Relaxed structures from a DFT study of the reaction Ge (adatom) + In (top layer) → Ge (top layer) + In (adatom) (incorporation of an adatom) on clean InN(11-20)

They can include metastable forms and reference structures, such as a clean host or a free molecule. Learned potentials proposed many of the starting structures, and made any amorphous part.

A slab (GeH16In40N40), relaxed in r2SCAN+rVV10 with the first 32 atoms held:
97
Lattice="12.2549 0 0 0 11.4112 0 0 0 22.5" pbc="T T F"
H 4.277 2.294 6
H 10.405 2.294 6
H 1.85 5.147 6
H 7.978 5.147 6
H 4.277 8 6
H 10.405 8 6
H 1.85 10.852 6
H 7.978 10.852 6
H 1.5 2.487 6.607
H 7.627 2.487 6.607
H 4.628 5.34 6.607
H 10.755 5.34 6.607
H 1.5 8.193 6.607
H 7.627 8.193 6.607
H 4.628 11.046 6.607
H 10.755 11.046 6.607
In 1.021 0 7.436
In 7.149 0 7.436
N 1.021 2.165 7.436
N 7.149 2.165 7.436
In 5.106 2.853 7.436
In 11.234 2.853 7.436
N 5.106 5.018 7.436
N 11.234 5.018 7.436
In 1.021 5.706 7.436
In 7.149 5.706 7.436
N 1.021 7.87 7.436
N 7.149 7.87 7.436
In 5.106 8.558 7.436
In 11.234 8.558 7.436
N 5.106 10.723 7.436
N 11.234 10.723 7.436
In 4.052 0.038 9.194
In 10.191 0.045 9.195
N 4.108 2.2 9.226
N 10.242 2.208 9.237
In 2.069 2.895 9.196
In 8.201 2.899 9.176
N 2.021 5.056 9.226
N 8.129 5.059 9.245
In 4.059 5.746 9.197
In 10.182 5.737 9.193
N 4.115 7.909 9.231
N 10.242 7.901 9.226
In 2.072 8.595 9.197
In 8.204 8.589 9.195
N 2.016 10.758 9.232
N 8.149 10.755 9.225
N 7.113 2.18 10.928
N 11.242 5.062 10.938
N 11.234 10.763 10.947
In 1.025 0.041 10.994
In 7.114 0.008 10.963
N 1.081 2.207 10.981
In 5.075 2.911 10.983
In 11.295 2.898 10.987
N 5.071 5.073 10.978
In 1.031 5.754 10.987
In 7.113 5.773 11.009
N 1.066 7.924 10.981
N 7.165 7.937 10.969
In 5.112 8.607 10.985
In 11.268 8.598 10.967
N 5.062 10.775 10.978
In 8.246 2.92 12.564
N 10.223 2.175 12.706
N 8.17 5.054 12.743
In 10.206 5.739 12.74
N 10.224 7.904 12.733
N 8.178 10.747 12.742
In 4.071 0.023 12.819
In 10.214 0.024 12.753
N 4.081 2.188 12.799
In 2.002 2.901 12.849
N 2.071 5.056 12.768
In 4.103 5.779 12.823
N 4.1 7.94 12.788
In 2.058 8.601 12.822
In 8.191 8.552 12.805
N 2.032 10.77 12.806
In 7.051 0.148 14.327
In 5.246 3.103 14.306
In 0.822 5.834 14.323
In 5.363 8.692 14.343
In 11.409 8.698 14.332
In 0.792 0.202 14.353
N 0.901 2.247 14.549
N 5.144 5.119 14.543
N 11.172 5.063 14.492
N 11.164 10.739 14.535
N 5.155 10.769 14.546
N 7.256 2.273 14.563
In 11.156 2.959 14.552
In 7.192 5.742 14.648
N 7.234 7.846 14.566
N 1.052 7.88 14.556
Ge 8.47 3.405 15.527

A slab (GeH16In40N40), relaxed in r2SCAN+rVV10 with the first 32 atoms held:
97
Lattice="12.2549 0 0 0 11.4112 0 0 0 22.5" pbc="T T F"
H 4.277 2.294 6
H 10.405 2.294 6
H 1.85 5.147 6
H 7.978 5.147 6
H 4.277 8 6
H 10.405 8 6
H 1.85 10.852 6
H 7.978 10.852 6
H 1.5 2.487 6.607
H 7.627 2.487 6.607
H 4.628 5.34 6.607
H 10.755 5.34 6.607
H 1.5 8.193 6.607
H 7.627 8.193 6.607
H 4.628 11.046 6.607
H 10.755 11.046 6.607
In 1.021 0 7.436
In 7.149 0 7.436
N 1.021 2.165 7.436
N 7.149 2.165 7.436
In 5.106 2.853 7.436
In 11.234 2.853 7.436
N 5.106 5.018 7.436
N 11.234 5.018 7.436
In 1.021 5.706 7.436
In 7.149 5.706 7.436
N 1.021 7.87 7.436
N 7.149 7.87 7.436
In 5.106 8.558 7.436
In 11.234 8.558 7.436
N 5.106 10.723 7.436
N 11.234 10.723 7.436
In 4.052 0.039 9.194
In 10.189 0.035 9.197
N 4.111 2.2 9.229
N 10.237 2.199 9.228
In 2.07 2.891 9.196
In 8.201 2.908 9.187
N 2.015 5.053 9.231
N 8.136 5.07 9.243
In 4.055 5.739 9.197
In 10.186 5.75 9.194
N 4.107 7.902 9.224
N 10.253 7.913 9.24
In 2.068 8.594 9.198
In 8.207 8.589 9.181
N 2.016 10.757 9.23
N 8.145 10.751 9.225
In 7.115 0.066 10.947
N 7.156 2.222 10.945
N 11.233 5.058 10.948
N 7.132 7.911 10.938
In 1.025 0.044 10.99
N 1.06 2.213 10.974
In 5.108 2.895 10.984
In 11.265 2.893 10.97
N 5.063 5.06 10.976
In 1.028 5.745 10.996
In 7.111 5.738 11.015
N 1.084 7.912 10.987
In 5.091 8.61 10.972
In 11.296 8.603 10.994
N 5.072 10.774 10.976
N 11.233 10.771 10.955
In 8.238 8.662 12.615
N 10.225 2.199 12.744
In 8.198 2.886 12.746
In 10.178 5.735 12.731
N 10.217 7.898 12.715
N 8.181 10.801 12.711
In 4.074 0.016 12.819
In 10.227 0.038 12.775
N 4.083 2.181 12.777
In 2.049 2.887 12.812
N 8.148 5.041 12.761
N 2.05 5.056 12.799
In 4.101 5.734 12.82
N 4.099 7.898 12.792
N 2.047 10.752 12.783
In 2.019 8.595 12.854
In 0.795 0.127 14.34
In 7.013 0.185 14.313
In 5.268 3.021 14.333
In 11.397 3.025 14.336
In 0.807 5.908 14.336
In 5.354 8.678 14.296
N 1.03 2.177 14.545
N 7.19 2.23 14.525
N 11.158 5.07 14.518
N 7.339 7.946 14.462
N 5.147 10.709 14.545
N 11.155 10.747 14.547
N 5.143 5.077 14.554
In 7.175 5.56 14.647
N 0.934 7.947 14.556
In 11.181 8.648 14.559
Ge 8.739 7.417 15.599

A slab (GeH16In40N40), relaxed in r2SCAN+rVV10 with the first 32 atoms held:
97
Lattice="12.2549 0 0 0 11.4112 0 0 0 22.5" pbc="T T F"
H 4.277 2.294 6
H 10.405 2.294 6
H 1.85 5.147 6
H 7.978 5.147 6
H 4.277 8 6
H 10.405 8 6
H 1.85 10.852 6
H 7.978 10.852 6
H 1.5 2.487 6.607
H 7.627 2.487 6.607
H 4.628 5.34 6.607
H 10.755 5.34 6.607
H 1.5 8.193 6.607
H 7.627 8.193 6.607
H 4.628 11.046 6.607
H 10.755 11.046 6.607
In 1.021 0 7.436
In 7.149 0 7.436
N 1.021 2.165 7.436
N 7.149 2.165 7.436
In 5.106 2.853 7.436
In 11.234 2.853 7.436
N 5.106 5.018 7.436
N 11.234 5.018 7.436
In 1.021 5.706 7.436
In 7.149 5.706 7.436
N 1.021 7.87 7.436
N 7.149 7.87 7.436
In 5.106 8.558 7.436
In 11.234 8.558 7.436
N 5.106 10.723 7.436
N 11.234 10.723 7.436
In 4.057 0.039 9.196
In 10.182 0.055 9.187
N 4.112 2.2 9.231
N 10.247 2.218 9.243
In 2.072 2.886 9.197
In 8.197 2.897 9.194
N 2.02 5.049 9.225
N 8.129 5.061 9.24
In 4.059 5.742 9.198
In 10.175 5.736 9.181
N 4.111 7.904 9.23
N 10.237 7.899 9.225
In 2.075 8.597 9.195
In 8.194 8.594 9.197
N 2.017 10.758 9.229
N 8.145 10.758 9.228
N 7.149 2.205 10.947
N 11.25 5.058 10.938
In 11.267 8.624 10.947
N 11.226 10.781 10.945
In 1.02 0.042 10.984
In 7.117 0.04 10.97
N 1.064 2.208 10.976
In 5.099 2.892 10.996
In 11.272 2.886 11.015
N 5.043 5.059 10.987
In 1.036 5.757 10.972
In 7.087 5.75 10.994
N 1.055 7.921 10.976
N 7.149 7.918 10.955
In 5.102 8.603 10.99
N 5.067 10.771 10.974
In 10.144 5.809 12.615
In 10.184 0.033 12.746
In 8.204 2.883 12.73
N 8.165 5.046 12.715
N 10.201 7.948 12.711
N 8.158 10.758 12.744
In 4.078 0.034 12.812
N 4.077 2.203 12.798
N 10.234 2.188 12.761
In 2.026 2.882 12.82
N 2.029 5.045 12.792
N 4.08 7.9 12.783
In 2.053 8.575 12.819
In 8.156 8.596 12.775
N 2.044 10.739 12.777
In 4.108 5.742 12.854
In 0.859 0.168 14.334
In 6.985 0.172 14.336
In 5.32 3.055 14.336
In 0.773 5.825 14.296
In 5.332 8.685 14.34
In 11.369 8.744 14.313
N 7.224 2.217 14.518
N 11.043 5.093 14.461
N 0.98 7.856 14.545
N 7.228 7.894 14.547
N 5.097 10.735 14.545
N 11.192 10.788 14.525
N 0.985 2.224 14.554
In 11.207 2.708 14.646
N 5.193 5.095 14.556
In 7.202 5.795 14.559
Ge 9.643 4.564 15.6

A slab (GeH16In40N40), relaxed in r2SCAN+rVV10 with the first 32 atoms held:
97
Lattice="12.2549 0 0 0 11.4112 0 0 0 22.5" pbc="T T F"
H 4.277 2.294 6
H 10.405 2.294 6
H 1.85 5.147 6
H 7.978 5.147 6
H 4.277 8 6
H 10.405 8 6
H 1.85 10.852 6
H 7.978 10.852 6
H 1.5 2.487 6.607
H 7.627 2.487 6.607
H 4.628 5.34 6.607
H 10.755 5.34 6.607
H 1.5 8.193 6.607
H 7.627 8.193 6.607
H 4.628 11.046 6.607
H 10.755 11.046 6.607
In 1.021 0 7.436
In 7.149 0 7.436
N 1.021 2.165 7.436
N 7.149 2.165 7.436
In 5.106 2.853 7.436
In 11.234 2.853 7.436
N 5.106 5.018 7.436
N 11.234 5.018 7.436
In 1.021 5.706 7.436
In 7.149 5.706 7.436
N 1.021 7.87 7.436
N 7.149 7.87 7.436
In 5.106 8.558 7.436
In 11.234 8.558 7.436
N 5.106 10.723 7.436
N 11.234 10.723 7.436
In 4.058 0.036 9.198
In 10.18 0.041 9.19
N 4.115 2.201 9.231
N 10.231 2.202 9.225
In 2.074 2.89 9.194
In 8.191 2.904 9.197
N 2.031 5.053 9.22
In 4.073 5.742 9.207
In 10.155 5.744 9.176
N 4.122 7.904 9.238
N 10.239 7.905 9.226
In 2.081 8.595 9.192
In 8.197 8.595 9.184
N 2.019 10.757 9.227
N 8.141 10.759 9.229
N 8.109 5.066 9.263
N 11.213 5.047 10.914
In 0.988 5.759 10.942
N 7.16 7.914 10.934
In 1.012 0.041 10.978
In 7.128 0.052 10.972
N 1.051 2.206 10.964
N 7.173 2.22 10.97
In 5.119 2.877 10.988
In 11.258 2.882 10.967
N 5.076 5.049 11.013
N 1.054 7.926 10.966
In 5.123 8.61 10.998
In 11.264 8.616 10.961
N 5.08 10.778 10.974
N 11.214 10.78 10.959
In 7.123 5.758 11.063
N 1.967 5.044 12.726
In 10.228 5.742 12.706
In 3.984 5.77 12.74
N 10.223 7.903 12.729
In 8.183 8.597 12.719
N 8.171 10.761 12.742
In 4.073 0.004 12.817
In 10.196 0.037 12.779
N 4.087 2.181 12.772
N 10.223 2.196 12.755
In 2.058 2.889 12.788
In 8.197 2.894 12.783
N 8.194 5.053 12.812
N 4.099 7.908 12.772
In 2.067 8.598 12.799
N 2.032 10.758 12.77
In 6.949 0.123 14.315
In 0.829 0.176 14.336
In 5.288 3.002 14.333
In 11.395 3.037 14.333
In 0.816 5.871 14.327
In 11.4 8.724 14.317
N 7.239 7.87 14.435
N 1.041 2.219 14.545
N 7.166 2.182 14.518
N 11.142 5.083 14.536
N 1.045 7.907 14.544
In 5.294 8.62 14.454
N 11.186 10.763 14.543
N 4.637 4.953 14.615
N 5.071 10.694 14.561
In 7.692 5.814 14.792
Ge 5.286 6.086 15.865

A slab (GeH16In40N40), relaxed in r2SCAN+rVV10 with the first 32 atoms held:
97
Lattice="12.2549 0 0 0 11.4112 0 0 0 22.5" pbc="T T F"
H 4.277 2.294 6
H 10.405 2.294 6
H 1.85 5.147 6
H 7.978 5.147 6
H 4.277 8 6
H 10.405 8 6
H 1.85 10.852 6
H 7.978 10.852 6
H 1.5 2.487 6.607
H 7.627 2.487 6.607
H 4.628 5.34 6.607
H 10.755 5.34 6.607
H 1.5 8.193 6.607
H 7.627 8.193 6.607
H 4.628 11.046 6.607
H 10.755 11.046 6.607
In 1.021 0 7.436
In 7.149 0 7.436
N 1.021 2.165 7.436
N 7.149 2.165 7.436
In 5.106 2.853 7.436
In 11.234 2.853 7.436
N 5.106 5.018 7.436
N 11.234 5.018 7.436
In 1.021 5.706 7.436
In 7.149 5.706 7.436
N 1.021 7.87 7.436
N 7.149 7.87 7.436
In 5.106 8.558 7.436
In 11.234 8.558 7.436
N 5.106 10.723 7.436
N 11.234 10.723 7.436
In 4.058 0.047 9.198
In 10.189 0.042 9.199
N 4.119 2.207 9.24
N 10.243 2.202 9.231
In 2.072 2.895 9.191
In 8.201 2.88 9.2
N 8.164 5.044 9.218
In 4.031 5.733 9.177
In 10.202 5.748 9.202
N 4.107 7.898 9.218
N 10.242 7.911 9.231
In 2.068 8.588 9.198
In 8.206 8.61 9.177
N 2.017 10.753 9.23
N 8.144 10.771 9.237
N 1.984 5.057 9.254
N 1.007 2.191 10.949
N 5.099 5.045 10.907
In 7.12 5.756 10.914
N 7.172 7.918 10.935
In 1 0.022 10.977
In 7.141 0.053 10.997
N 7.209 2.224 10.996
In 5.147 2.878 11.016
In 11.218 2.904 10.994
N 11.184 5.07 10.996
In 0.991 5.746 11.048
N 1.04 7.915 10.966
In 5.121 8.612 10.952
In 11.258 8.611 10.976
N 5.094 10.774 10.967
N 11.198 10.78 10.983
In 2.108 2.877 12.665
In 4.059 5.716 12.695
N 4.073 7.873 12.703
In 8.214 8.589 12.726
In 4.087 0.036 12.799
In 10.185 0.048 12.811
N 4.131 2.193 12.776
N 10.196 2.219 12.799
N 2.042 5.036 12.803
N 8.126 5.112 12.812
In 10.238 5.776 12.845
N 10.23 7.925 12.761
In 2.047 8.558 12.801
N 2.055 10.744 12.758
N 8.155 10.737 12.795
In 8.126 2.902 12.872
Ge 6.91 5.866 13.975
In 0.875 0.139 14.332
In 11.421 3.082 14.326
N 5.365 5.075 14.271
N 7.119 7.606 14.305
In 5.274 8.618 14.281
In 11.46 8.708 14.33
In 6.939 0.182 14.355
N 1.105 2.216 14.547
N 11.257 5.105 14.547
N 5.099 10.642 14.528
N 11.224 10.766 14.546
N 7.091 2.208 14.571
N 1.077 7.884 14.557
In 5.108 2.951 14.684
In 1.033 5.788 14.716
In 2.512 3.563 15.749

A slab (GeH16In40N40), relaxed in r2SCAN+rVV10 with the first 32 atoms held:
97
Lattice="12.2549 0 0 0 11.4112 0 0 0 22.5" pbc="T T F"
H 4.277 2.294 6
H 10.405 2.294 6
H 1.85 5.147 6
H 7.978 5.147 6
H 4.277 8 6
H 10.405 8 6
H 1.85 10.852 6
H 7.978 10.852 6
H 1.5 2.487 6.607
H 7.627 2.487 6.607
H 4.628 5.34 6.607
H 10.755 5.34 6.607
H 1.5 8.193 6.607
H 7.627 8.193 6.607
H 4.628 11.046 6.607
H 10.755 11.046 6.607
In 1.021 0 7.436
In 7.149 0 7.436
N 1.021 2.165 7.436
N 7.149 2.165 7.436
In 5.106 2.853 7.436
In 11.234 2.853 7.436
N 5.106 5.018 7.436
N 11.234 5.018 7.436
In 1.021 5.706 7.436
In 7.149 5.706 7.436
N 1.021 7.87 7.436
N 7.149 7.87 7.436
In 5.106 8.558 7.436
In 11.234 8.558 7.436
N 5.106 10.723 7.436
N 11.234 10.723 7.436
In 4.058 0.04 9.199
In 10.188 0.046 9.194
N 4.102 2.201 9.223
N 10.262 2.208 9.248
In 2.06 2.889 9.201
In 8.211 2.866 9.196
N 8.156 5.034 9.221
N 1.997 5.054 9.239
In 4.036 5.745 9.175
In 10.191 5.738 9.2
N 4.108 7.906 9.226
N 10.237 7.903 9.228
In 2.068 8.599 9.196
In 8.203 8.621 9.179
N 2.017 10.76 9.231
N 8.137 10.78 9.246
N 5.074 5.05 10.931
In 7.104 5.751 10.908
N 7.159 7.906 10.926
In 7.117 0.046 11.031
In 1.039 0.054 10.993
N 1.049 2.218 10.977
N 7.162 2.221 10.961
In 5.107 2.878 10.976
In 11.254 2.9 11.039
N 11.185 5.073 10.995
In 0.989 5.747 10.993
N 1.055 7.915 10.973
In 5.118 8.627 10.964
In 11.263 8.583 10.971
N 5.064 10.786 10.985
N 11.248 10.751 10.951
In 10.164 0.049 12.675
In 4.051 5.764 12.709
N 4.079 7.907 12.739
In 8.211 8.588 12.708
N 4.067 2.211 12.777
N 10.228 2.211 12.793
In 8.19 2.837 12.791
In 2.015 2.897 12.825
N 2.05 5.061 12.775
N 8.084 5.077 12.808
In 10.19 5.705 12.843
N 10.224 7.877 12.757
In 2.053 8.607 12.799
N 8.155 10.72 12.764
N 2.057 10.769 12.798
In 4.131 0.037 12.867
Ge 6.905 5.852 13.99
In 0.851 0.241 14.328
In 5.371 2.977 14.264
N 5.327 5.087 14.329
In 0.794 5.835 14.329
N 7.1 7.59 14.28
In 5.295 8.679 14.31
In 11.402 8.711 14.326
N 7.198 2.122 14.501
N 1.037 7.892 14.539
N 5.217 10.701 14.544
N 11.172 10.781 14.534
N 1.007 2.265 14.558
N 11.179 5.01 14.567
In 11.214 2.911 14.741
In 7.217 11.41 14.709
In 9.758 0.681 15.828

A slab (GeH16In40N40), relaxed in r2SCAN+rVV10 with the first 32 atoms held:
97
Lattice="12.2549 0 0 0 11.4112 0 0 0 22.5" pbc="T T F"
H 4.277 2.294 6
H 10.405 2.294 6
H 1.85 5.147 6
H 7.978 5.147 6
H 4.277 8 6
H 10.405 8 6
H 1.85 10.852 6
H 7.978 10.852 6
H 1.5 2.487 6.607
H 7.627 2.487 6.607
H 4.628 5.34 6.607
H 10.755 5.34 6.607
H 1.5 8.193 6.607
H 7.627 8.193 6.607
H 4.628 11.046 6.607
H 10.755 11.046 6.607
In 1.021 0 7.436
In 7.149 0 7.436
N 1.021 2.165 7.436
N 7.149 2.165 7.436
In 5.106 2.853 7.436
In 11.234 2.853 7.436
N 5.106 5.018 7.436
N 11.234 5.018 7.436
In 1.021 5.706 7.436
In 7.149 5.706 7.436
N 1.021 7.87 7.436
N 7.149 7.87 7.436
In 5.106 8.558 7.436
In 11.234 8.558 7.436
N 5.106 10.723 7.436
N 11.234 10.723 7.436
In 4.055 0.035 9.2
In 10.191 0.036 9.199
N 4.112 2.198 9.232
N 10.244 2.201 9.232
In 2.069 2.884 9.2
In 8.2 2.876 9.199
N 1.998 5.049 9.238
N 8.152 5.043 9.233
In 4.036 5.746 9.177
In 10.189 5.752 9.191
N 4.108 7.906 9.228
N 10.247 7.911 9.243
In 2.065 8.6 9.201
In 8.206 8.608 9.182
N 2.011 10.761 9.238
N 8.143 10.77 9.238
N 5.063 5.047 10.946
In 7.086 5.763 10.917
N 7.158 7.917 10.942
In 1.018 0.043 10.998
In 7.133 0.043 10.994
N 1.055 2.213 10.986
N 7.172 2.22 10.987
In 5.112 2.878 10.986
In 11.261 2.881 10.977
N 11.199 5.055 10.988
In 1.002 5.757 10.984
N 1.049 7.92 10.985
In 5.107 8.622 10.974
In 11.264 8.619 10.995
N 5.08 10.786 10.986
N 11.216 10.783 10.98
In 4.048 5.76 12.725
In 10.171 5.765 12.731
In 8.21 8.583 12.722
In 4.094 0.02 12.833
In 10.203 0.035 12.796
N 4.107 2.2 12.814
N 10.198 2.221 12.761
In 2.061 2.866 12.81
In 8.169 2.877 12.804
N 2.033 5.03 12.784
N 8.083 5.095 12.829
N 4.061 7.902 12.752
N 10.236 7.908 12.788
In 2.028 8.615 12.818
N 8.171 10.731 12.781
N 2.05 10.775 12.799
Ge 6.926 5.857 14.057
In 5.344 3.004 14.345
In 0.875 5.87 14.345
N 7.109 7.608 14.325
In 5.257 8.644 14.342
In 7.015 0.143 14.385
In 0.868 0.174 14.387
In 11.372 2.946 14.37
N 5.33 5.105 14.365
In 11.343 8.738 14.476
N 1.052 2.241 14.594
N 7.236 2.191 14.601
N 11.15 5.05 14.574
N 1.018 7.907 14.576
N 5.134 10.682 14.571
N 11.2 10.8 14.569
In 10.042 6.193 16.128

A slab (GeH16In40N40), relaxed in r2SCAN+rVV10 with the first 32 atoms held:
97
Lattice="12.2549 0 0 0 11.4112 0 0 0 22.5" pbc="T T F"
H 4.277 2.294 6
H 10.405 2.294 6
H 1.85 5.147 6
H 7.978 5.147 6
H 4.277 8 6
H 10.405 8 6
H 1.85 10.852 6
H 7.978 10.852 6
H 1.5 2.487 6.607
H 7.627 2.487 6.607
H 4.628 5.34 6.607
H 10.755 5.34 6.607
H 1.5 8.193 6.607
H 7.627 8.193 6.607
H 4.628 11.046 6.607
H 10.755 11.046 6.607
In 1.021 0 7.436
In 7.149 0 7.436
N 1.021 2.165 7.436
N 7.149 2.165 7.436
In 5.106 2.853 7.436
In 11.234 2.853 7.436
N 5.106 5.018 7.436
N 11.234 5.018 7.436
In 1.021 5.706 7.436
In 7.149 5.706 7.436
N 1.021 7.87 7.436
N 7.149 7.87 7.436
In 5.106 8.558 7.436
In 11.234 8.558 7.436
N 5.106 10.723 7.436
N 11.234 10.723 7.436
In 4.048 0.047 9.188
In 10.198 0.043 9.203
N 4.124 2.207 9.242
N 10.242 2.204 9.227
In 2.072 2.878 9.199
In 8.2 2.877 9.198
N 1.996 5.045 9.236
N 8.155 5.044 9.226
In 4.032 5.736 9.178
In 10.195 5.745 9.201
N 4.101 7.9 9.22
N 10.243 7.907 9.234
In 2.06 8.607 9.198
In 8.212 8.611 9.176
N 2.004 10.768 9.245
N 8.15 10.77 9.232
N 5.079 5.061 10.934
In 7.104 5.761 10.915
N 7.177 7.918 10.936
N 5.12 10.761 10.947
In 0.986 0.047 11.024
In 7.165 0.056 10.991
N 1.029 2.214 10.954
N 7.181 2.226 10.978
In 5.123 2.89 11.027
In 11.237 2.893 10.989
N 11.173 5.069 11.001
In 0.987 5.735 10.99
N 1.036 7.902 10.96
In 5.126 8.597 10.95
In 11.253 8.607 10.987
N 11.19 10.771 10.987
In 4.049 0.051 12.683
N 10.165 2.213 12.748
In 4.057 5.717 12.737
N 4.071 7.885 12.722
In 8.213 8.572 12.736
In 10.236 0.049 12.843
N 4.129 2.209 12.805
In 2.071 2.845 12.778
In 8.132 2.905 12.83
N 2.052 5.024 12.761
N 8.073 5.123 12.831
In 10.179 5.755 12.833
N 10.232 7.908 12.784
In 2.044 8.608 12.771
N 8.167 10.719 12.798
N 2.036 10.756 12.763
Ge 6.858 5.854 14.012
In 6.984 0.221 14.322
In 11.409 2.98 14.314
In 0.822 5.833 14.322
N 7.048 7.61 14.295
In 5.231 8.667 14.297
N 5.318 5.045 14.356
In 11.454 8.755 14.352
N 1.035 2.184 14.487
N 1.075 7.869 14.526
In 1.042 0.069 14.65
N 7.171 2.231 14.559
N 11.174 5.028 14.554
N 5.071 10.731 14.555
N 11.289 10.789 14.557
In 5.149 2.916 14.73
In 3.606 0.7 15.823

A slab (GeH16In40N40), relaxed in r2SCAN+rVV10 with the first 32 atoms held:
97
Lattice="12.2549 0 0 0 11.4112 0 0 0 22.5" pbc="T T F"
H 4.277 2.294 6
H 10.405 2.294 6
H 1.85 5.147 6
H 7.978 5.147 6
H 4.277 8 6
H 10.405 8 6
H 1.85 10.852 6
H 7.978 10.852 6
H 1.5 2.487 6.607
H 7.627 2.487 6.607
H 4.628 5.34 6.607
H 10.755 5.34 6.607
H 1.5 8.193 6.607
H 7.627 8.193 6.607
H 4.628 11.046 6.607
H 10.755 11.046 6.607
In 1.021 0 7.436
In 7.149 0 7.436
N 1.021 2.165 7.436
N 7.149 2.165 7.436
In 5.106 2.853 7.436
In 11.234 2.853 7.436
N 5.106 5.018 7.436
N 11.234 5.018 7.436
In 1.021 5.706 7.436
In 7.149 5.706 7.436
N 1.021 7.87 7.436
N 7.149 7.87 7.436
In 5.106 8.558 7.436
In 11.234 8.558 7.436
N 5.106 10.723 7.436
N 11.234 10.723 7.436
In 4.048 0.027 9.193
In 10.2 0.04 9.202
N 4.11 2.192 9.225
N 10.248 2.205 9.234
In 2.07 2.88 9.2
In 8.204 2.876 9.198
N 2.003 5.047 9.236
N 8.154 5.041 9.228
In 10.189 5.748 9.198
In 4.041 5.756 9.177
N 4.117 7.915 9.237
N 10.236 7.908 9.229
In 2.071 8.604 9.19
In 8.202 8.614 9.182
N 1.999 10.765 9.247
N 8.154 10.774 9.228
N 5.085 5.038 10.923
In 7.107 5.764 10.921
N 1.006 7.888 10.942
N 7.188 7.916 10.947
N 5.107 10.785 10.942
In 7.154 0.042 10.991
In 1.012 0.053 11.037
N 1.048 2.224 10.979
N 7.188 2.224 10.99
In 5.123 2.872 10.97
In 11.254 2.901 10.985
N 11.17 5.072 11
In 0.984 5.72 10.987
In 5.141 8.622 11.004
In 11.227 8.613 10.982
N 11.219 10.775 10.972
In 4.051 5.767 12.689
N 4.084 7.894 12.718
In 2.079 8.617 12.661
In 10.25 0.058 12.813
N 4.108 2.179 12.775
N 10.217 2.229 12.766
In 2.06 2.826 12.826
In 8.197 2.886 12.814
N 2.054 5.015 12.771
N 8.082 5.105 12.838
In 10.184 5.756 12.837
N 10.217 7.907 12.792
In 8.161 8.591 12.781
N 8.218 10.734 12.753
N 2.039 10.77 12.795
In 4.094 11.391 12.792
Ge 6.888 5.885 14.022
In 6.988 0.119 14.315
In 5.368 2.981 14.278
In 11.46 2.972 14.344
N 5.321 5.07 14.315
In 0.858 5.852 14.322
N 6.994 7.623 14.305
In 11.418 8.807 14.319
N 5.176 10.602 14.428
N 11.223 5.033 14.545
N 1.088 7.923 14.53
N 11.259 10.829 14.548
N 1.083 2.167 14.583
N 7.24 2.161 14.575
In 1.052 0.064 14.728
In 5.031 8.494 14.655
In 2.507 9.226 15.811

A slab (GeH16In40N40), relaxed in r2SCAN+rVV10 with the first 32 atoms held:
97
Lattice="12.2549 0 0 0 11.4112 0 0 0 22.5" pbc="T T F"
H 4.277 2.294 6
H 10.405 2.294 6
H 1.85 5.147 6
H 7.978 5.147 6
H 4.277 8 6
H 10.405 8 6
H 1.85 10.852 6
H 7.978 10.852 6
H 1.5 2.487 6.607
H 7.627 2.487 6.607
H 4.628 5.34 6.607
H 10.755 5.34 6.607
H 1.5 8.193 6.607
H 7.627 8.193 6.607
H 4.628 11.046 6.607
H 10.755 11.046 6.607
In 1.021 0 7.436
In 7.149 0 7.436
N 1.021 2.165 7.436
N 7.149 2.165 7.436
In 5.106 2.853 7.436
In 11.234 2.853 7.436
N 5.106 5.018 7.436
N 11.234 5.018 7.436
In 1.021 5.706 7.436
In 7.149 5.706 7.436
N 1.021 7.87 7.436
N 7.149 7.87 7.436
In 5.106 8.558 7.436
In 11.234 8.558 7.436
N 5.106 10.723 7.436
N 11.234 10.723 7.436
In 4.055 0.037 9.198
In 10.188 0.032 9.198
N 4.115 2.199 9.236
N 10.24 2.196 9.227
In 2.075 2.889 9.198
In 8.197 2.893 9.198
N 2.009 5.051 9.233
N 8.14 5.056 9.242
In 4.047 5.746 9.187
In 10.182 5.751 9.183
N 4.099 7.908 9.219
N 10.252 7.913 9.242
In 2.061 8.597 9.2
In 8.208 8.6 9.173
N 2.012 10.762 9.234
N 8.144 10.764 9.229
N 11.244 5.036 10.94
N 7.131 7.917 10.894
In 1.02 0.048 10.992
In 7.125 0.042 10.976
N 1.076 2.219 10.99
N 7.167 2.214 10.972
In 5.112 2.886 10.996
In 11.273 2.866 10.966
N 5.046 5.049 10.959
In 1.041 5.751 11.001
In 7.077 5.759 10.976
N 1.05 7.914 10.975
In 5.091 8.617 10.969
In 11.267 8.613 11.01
N 5.068 10.789 10.987
N 11.224 10.781 10.968
In 10.154 5.743 12.642
N 10.206 2.185 12.736
N 4.03 7.909 12.734
In 8.198 8.553 12.674
N 8.163 10.71 12.738
In 4.079 0.032 12.839
N 4.123 2.215 12.838
In 2.074 2.884 12.832
In 8.191 2.904 12.777
N 2.062 5.053 12.825
N 8.09 5.09 12.776
In 4.127 5.766 12.805
N 10.228 7.893 12.755
In 1.998 8.614 12.827
N 2.043 10.779 12.788
In 10.191 11.409 12.793
N 7.108 7.626 14.239
In 0.785 0.132 14.341
In 6.987 0.129 14.319
In 11.367 2.991 14.323
In 5.408 3.069 14.334
In 0.794 5.922 14.318
In 5.309 8.634 14.27
N 5.444 5.137 14.389
Ge 7.198 5.785 14.387
N 7.255 2.154 14.548
N 11.099 5.065 14.523
N 0.959 7.946 14.547
N 1.009 2.193 14.554
In 11.196 8.636 14.637
N 5.118 10.668 14.552
N 11.154 10.732 14.558
In 9.589 6.392 15.717
